Relaxed structures: Cmc21 Ca3Ti2O7(100) on I4/mmm CaO2(001)

2 cells of Ca3Ti2O7(100) on 5 of CaO2(001), with [01-1] along [120]; the film is strained by −4.2% and −4.8% in the plane and +4.6% along its normal. The learned potential PET-MAD placed the film on the substrate, for up to three pairs of terminations. DFT then relaxed up to 6 Å on each side of the interface, with the rest of the substrate held and the rest of the film rigid, and the same atoms of each slab alone.

The interface (54 Ca, 116 O and 16 Ti atoms), relaxed in r2SCAN+rVV10:
186
Lattice="3.2731 6.5462 0 -6.5462 3.2731 0 0 0 51.84" pbc="T T F"
O -3.276 3.264 6.611
O -0.002 3.264 6.611
O -3.276 6.537 6.611
O -0.003 6.537 6.611
O -3.276 9.81 6.611
Ca -1.639 1.629 7.433
Ca -4.912 4.902 7.433
Ca -1.639 4.902 7.433
Ca 1.634 4.902 7.433
Ca -1.639 8.175 7.433
O -3.273 3.267 8.12
O 0 3.267 8.12
O -3.273 6.54 8.12
O 0 6.54 8.12
O -3.273 9.813 8.12
O -1.651 1.641 9.973
O -4.924 4.914 9.973
O -1.651 4.914 9.973
O 1.622 4.914 9.973
O -1.651 8.188 9.973
Ca -3.283 3.274 10.735
Ca -0.01 3.274 10.735
Ca -3.283 6.547 10.735
Ca -0.01 6.547 10.735
Ca 3.264 6.547 10.735
O -1.637 1.637 11.47
O -4.91 4.91 11.47
O -1.637 4.91 11.47
O 1.637 4.91 11.47
O -1.637 8.183 11.47
O 0 0 13.284
O -3.273 3.273 13.284
O 0 3.273 13.284
O -3.273 6.546 13.284
O 0 6.546 13.284
Ca -1.637 1.637 14.036
Ca -4.91 4.91 14.036
Ca -1.637 4.91 14.036
Ca 1.637 4.91 14.036
Ca -1.637 8.183 14.036
O 0 0 14.787
O -3.273 3.273 14.787
O 0 3.273 14.787
O -3.273 6.546 14.787
O 0 6.546 14.787
O -1.637 1.637 16.601
O -4.91 4.91 16.601
O -1.637 4.91 16.601
O 1.637 4.91 16.601
O -1.637 8.183 16.601
Ca 0 0 17.352
Ca -3.273 3.273 17.352
Ca 0 3.273 17.352
Ca -3.273 6.546 17.352
Ca 0 6.546 17.352
O -1.637 1.637 18.104
O -4.91 4.91 18.104
O -1.637 4.91 18.104
O 1.637 4.91 18.104
O -1.637 8.183 18.104
O 0 0 19.918
O -3.273 3.273 19.918
O 0 3.273 19.918
O -3.273 6.546 19.918
O 0 6.546 19.918
Ca -4.902 4.872 20.637
Ca -1.644 8.16 20.648
Ca -1.601 1.593 20.694
Ca -1.631 4.895 20.689
Ca 1.671 4.904 20.677
O -3.26 3.191 21.404
O 0.07 3.233 21.403
O -3.28 6.505 21.412
O 0.028 6.52 21.409
O -3.227 9.777 21.413
O -1.674 4.99 23.124
O -1.67 1.718 23.24
O -4.932 4.914 23.381
O 1.639 5.018 23.357
O -1.764 8.218 23.41
Ca -3.282 3.278 23.809
Ca -0.033 3.305 23.771
Ca -0.008 6.58 23.875
Ca -3.324 6.527 24.032
O -1.638 4.869 24.63
Ca -3.238 9.751 24.642
O -1.583 1.665 24.741
O 1.533 4.807 24.845
O -4.8 4.819 24.879
O -1.534 8.057 24.89
O -3.208 9.687 26.948
O -1.587 4.562 27.202
O -4.334 6.556 27.203
O 0.344 7.865 27.205
Ca -0.831 2.256 27.256
Ca -3.979 4.236 27.265
Ca 1.16 5.596 27.28
Ca -2.158 7.502 27.309
O 0.665 1.728 28.88
O -4.48 2.721 28.885
O 0.448 4.38 29.045
Ti -1.427 4.739 29.045
Ti -4.649 6.455 29.103
O -1.048 6.587 29.085
Ti 0.208 7.997 29.132
Ti -6.273 3.188 29.243
O -1.827 2.884 29.325
O -3.262 5.162 29.34
O 1.69 6.805 29.288
O -3.417 7.893 29.318
Ca -0.518 2.29 31.14
O -6.059 3.334 31.109
Ca -3.73 3.818 31.149
Ca 1.029 5.475 31.135
O -4.885 6.406 31.141
Ca -2.199 7.015 31.144
O -0.028 8.001 31.143
O -1.215 4.829 31.171
O -1.821 2.94 32.93
O -3.222 5.211 32.928
O 1.688 6.848 32.928
O -3.458 7.85 32.93
Ti -1.402 4.772 33.135
Ti -4.681 6.418 33.136
Ti 0.229 8.054 33.136
Ti -3.039 9.682 33.135
O 0.687 1.687 33.3
O -4.473 2.706 33.291
O 0.437 4.343 33.291
O -0.95 6.596 33.3
Ca -0.642 2.43 35.001
Ca -3.883 4.095 35
Ca 1.027 5.731 35
Ca -2.279 7.339 35.001
O -2.825 1.527 35.135
O -1.571 4.66 35.132
O -4.461 6.437 35.135
O -3.207 9.57 35.132
O -0.368 2.345 37.296
O -4.024 3.842 37.298
O 0.885 5.479 37.298
O -2.004 7.254 37.296
Ca -3.098 1.613 37.429
Ca -6.337 3.277 37.429
Ca -1.428 4.913 37.429
Ca -4.734 6.522 37.429
O -2.019 3.526 39.136
O -3.406 5.779 39.131
O 1.504 7.416 39.131
O -3.656 8.435 39.136
Ti -0.59 2.326 39.293
Ti -3.858 3.953 39.293
Ti 1.052 5.59 39.293
Ti -2.226 7.236 39.293
O 0.632 3.76 39.501
O -5.677 4.395 39.503
O -0.767 6.031 39.503
O -1.005 8.67 39.501
O -0.814 2.3 41.278
O -3.652 4.078 41.279
Ca -1.368 4.651 41.275
O 1.258 5.714 41.279
Ca -4.625 6.283 41.275
O -2.451 7.209 41.278
Ca 0.285 7.919 41.275
Ca -3.005 9.56 41.275
O 0.664 3.738 43.105
O -5.697 4.349 43.105
O -0.787 5.985 43.105
O -0.973 8.648 43.105
Ti -0.589 2.322 43.295
Ti -3.852 3.958 43.292
Ti 1.058 5.595 43.292
Ti -2.226 7.231 43.295
O -2 3.558 43.41
O -3.454 5.797 43.411
O 1.455 7.434 43.411
O -3.637 8.467 43.41
Ca -3.135 1.596 45.099
Ca -6.291 3.276 45.1
Ca -1.381 4.912 45.1
Ca -4.771 6.506 45.099
O -0.392 2.315 45.242
O -3.999 3.838 45.242
O 0.911 5.475 45.242
O -2.029 7.225 45.242

The strained slab of Cmc21 Ca3Ti2O7(100) alone (24 Ca, 56 O and 16 Ti atoms), relaxed in r2SCAN+rVV10:
96
Lattice="3.2731 6.5462 0 -6.5462 3.2731 0 0 0 32" pbc="T T F"
O -2.871 1.494 6.963
O -1.545 4.666 6.963
O -4.509 6.407 6.962
O -3.177 9.577 6.963
Ca -0.679 2.399 7.109
Ca -3.844 4.077 7.109
Ca 1.073 5.711 7.109
Ca -2.316 7.31 7.109
O 0.616 1.71 8.81
O -4.459 2.747 8.81
O 0.45 4.384 8.81
O -1.022 6.619 8.811
Ti -1.4 4.773 8.914
Ti -4.689 6.407 8.918
Ti 0.221 8.042 8.915
Ti -3.035 9.683 8.918
O -1.797 2.916 9.091
O -3.255 5.159 9.091
O 1.656 6.795 9.091
O -3.434 7.826 9.09
Ca -0.547 2.188 10.935
O -6.118 3.247 10.927
Ca -3.824 3.829 10.936
O -1.21 4.883 10.927
Ca 1.081 5.468 10.936
O -4.907 6.382 10.928
Ca -2.183 7.096 10.935
O 0.004 8.016 10.928
O -1.83 2.937 12.716
O -3.231 5.207 12.714
O 1.679 6.844 12.714
O -3.467 7.846 12.716
Ti -1.411 4.769 12.92
Ti -4.69 6.415 12.922
Ti 0.22 8.051 12.922
Ti -3.048 9.678 12.92
O 0.678 1.683 13.086
O -4.482 2.703 13.077
O 0.428 4.34 13.077
O -0.959 6.593 13.086
Ca -0.651 2.426 14.787
Ca -3.892 4.091 14.786
Ca 1.018 5.728 14.786
Ca -2.288 7.336 14.787
O -2.834 1.523 14.92
O -1.58 4.657 14.918
O -4.47 6.433 14.92
O -3.216 9.566 14.918
O -0.377 2.341 17.082
O -4.034 3.839 17.084
O 0.876 5.476 17.084
O -2.013 7.251 17.082
Ca -3.107 1.609 17.215
Ca -6.347 3.273 17.215
Ca -1.437 4.91 17.215
Ca -4.744 6.519 17.215
O -2.028 3.522 18.922
O -3.415 5.776 18.917
O 1.494 7.413 18.917
O -3.665 8.432 18.922
Ti -0.599 2.322 19.079
Ti -3.867 3.95 19.078
Ti 1.043 5.586 19.078
Ti -2.235 7.232 19.079
O 0.623 3.757 19.287
O -5.686 4.391 19.288
O -0.776 6.028 19.288
O -1.014 8.666 19.287
O -0.823 2.296 21.063
O -3.661 4.075 21.064
Ca -1.377 4.647 21.06
O 1.249 5.711 21.064
Ca -4.634 6.279 21.061
O -2.46 7.206 21.063
Ca 0.276 7.916 21.061
Ca -3.014 9.557 21.06
O 0.655 3.735 22.891
O -5.706 4.345 22.89
O -0.796 5.982 22.89
O -0.982 8.644 22.891
Ti -0.598 2.318 23.08
Ti -3.861 3.955 23.078
Ti 1.049 5.591 23.078
Ti -2.235 7.228 23.08
O -2.01 3.554 23.196
O -3.464 5.794 23.196
O 1.446 7.43 23.196
O -3.646 8.464 23.196
Ca -3.144 1.593 24.884
Ca -6.3 3.272 24.886
Ca -1.39 4.909 24.886
Ca -4.78 6.503 24.884
O -0.401 2.312 25.028
O -4.008 3.835 25.027
O 0.902 5.471 25.027
O -2.038 7.221 25.028
